Relaxed point defects in La3Co (Pnma)

Each is one defect in a periodic cell, named by the atoms that it adds and removes. Nearby atoms may have rearranged, and its site needn't be the most stable one. Unless it was free, the lattice is the bulk crystal's, which may come from another functional.

One interstitial Ne atom (Co16La48Ne, net moment 8.2 μB), relaxed in r2SCAN with the lattice free:
65
Lattice="0.0117 0.0054 -13.6011 -7.0195 -10.0332 -6.7923 -7.1115 10.1037 -6.7996" pbc="T T T"
La -11.166 -2.446 -22.943
La -13.1 0.785 -22.68
La -9.53 -5.669 -21.586
La -9.588 0.701 -21.575
La -9.477 4.237 -21.321
Co -11.579 2.654 -20.769
Co -9.647 -2.479 -20.097
La -6.452 -7.518 -19.495
La -6.485 2.513 -19.484
La -11.651 -0.632 -19.266
La -8.058 -4.296 -18.172
La -8.118 -0.639 -18.206
La -8.128 5.755 -18.152
La -10.042 2.558 -17.855
Co -6.177 7.556 -17.351
Co -6.104 -2.452 -17.282
Co -7.992 -7.569 -16.662
Co -8.002 2.541 -16.61
La -11.143 -2.454 -16.135
La -4.154 -2.317 -16.084
La -6.073 0.756 -15.85
La -6.177 -5.699 -15.792
La -13.103 0.743 -15.829
La -6.054 4.395 -15.82
La -9.62 -5.695 -14.778
La -2.5 0.729 -14.757
La -9.589 4.423 -14.763
La -9.584 0.739 -14.748
La -7.65 -2.51 -14.496
La -7.651 7.609 -14.502
Co -11.55 2.615 -13.871
Co -4.476 2.59 -13.908
Co -2.598 -2.581 -13.362
Co -9.672 -2.552 -13.324
La -6.497 -7.567 -12.729
La -6.498 2.549 -12.733
La -4.56 -4.384 -12.464
La -11.65 -0.689 -12.471
La -4.566 -0.701 -12.481
La -4.528 5.737 -12.453
La -8.096 -4.354 -11.41
La -8.076 -0.717 -11.38
La -1.047 -0.705 -11.399
La -7.972 5.741 -11.44
La -9.994 2.36 -11.148
La -3.005 2.496 -11.096
Co -6.152 -2.502 -10.625
Co -6.157 7.609 -10.569
Co -7.972 -7.516 -9.877
Co -8.044 2.498 -9.946
La -4.109 -2.519 -9.372
La -6.021 -5.717 -9.074
La -6.09 4.339 -9.06
La -6.031 0.683 -9.026
La -2.497 0.673 -7.965
La -7.664 -2.47 -7.748
La -7.696 7.556 -7.732
Co -4.502 2.524 -7.134
Co -2.57 -2.608 -6.458
La -4.669 -4.192 -5.91
La -4.561 -0.658 -5.658
La -4.62 5.707 -5.642
La -1.048 -0.741 -4.552
La -2.985 2.486 -4.286
Ne -3.525 -5.034 -3.413
